Relaxed structures: Fm-3m Rh(111) on P-3m1 CaMg2Sb2(0001)

3 cells of Rh(111) on 1 of CaMg2Sb2(0001), with [11-2] along [11-20]; the film is strained by +0.1% and +0.1% in the plane and +0.1% along its normal. The learned potential PET-MAD placed the film on the substrate, for up to three pairs of terminations. DFT then relaxed up to 6 Å on each side of the interface, with the rest of the substrate held and the rest of the film rigid, and the same atoms of each slab alone.

The interface (Ca3Mg6Rh18Sb6), relaxed in r2SCAN+rVV10:
33
Lattice="4.6518 0 0 -2.3259 4.0286 0 0 0 46.08" pbc="T T F"
Mg 2.323 1.347 6.694
Sb -0.001 2.689 7.288
Ca 0.004 0.002 9.245
Sb 2.326 1.343 11.071
Mg 0 2.686 11.998
Mg 2.326 1.343 13.977
Sb 0 2.686 14.904
Ca 0 0 16.757
Sb 2.326 1.343 18.609
Mg 0 2.686 19.537
Mg 2.326 1.343 21.515
Sb 0 2.686 22.439
Ca 4.649 0.001 24.248
Sb 2.322 1.344 26.154
Mg -0.003 2.689 26.532
Rh 3.136 0.053 28.592
Rh 0.796 1.278 28.583
Rh 3.036 2.672 28.586
Rh -0.008 2.668 30.735
Rh 2.315 1.323 30.797
Rh 2.32 4.012 30.771
Rh 3.869 1.328 32.93
Rh 1.538 2.666 32.935
Rh -0.783 4.003 32.938
Rh 0.763 1.319 35.13
Rh 3.089 2.662 35.13
Rh 0.763 4.005 35.13
Rh 2.312 1.315 37.295
Rh -0.014 2.658 37.295
Rh 2.312 4.001 37.295
Rh 3.865 1.315 39.433
Rh 1.539 2.658 39.433
Rh -0.787 4 39.433

The strained slab of Fm-3m Rh(111) alone (Rh18), relaxed in r2SCAN+rVV10:
18
Lattice="4.6518 0 0 -2.3259 4.0286 0 0 0 24" pbc="T T F"
Rh 0.767 1.327 6.597
Rh 3.092 2.67 6.596
Rh 0.767 4.013 6.596
Rh 2.315 1.326 8.733
Rh -0.011 2.669 8.734
Rh 2.314 4.012 8.735
Rh 3.865 1.329 10.899
Rh 1.539 2.671 10.899
Rh -0.787 4.014 10.899
Rh 0.765 1.328 13.1
Rh 3.091 2.671 13.1
Rh 0.765 4.014 13.1
Rh 2.314 1.324 15.265
Rh -0.012 2.667 15.265
Rh 2.314 4.01 15.265
Rh 3.867 1.324 17.404
Rh 1.541 2.667 17.404
Rh -0.785 4.01 17.404
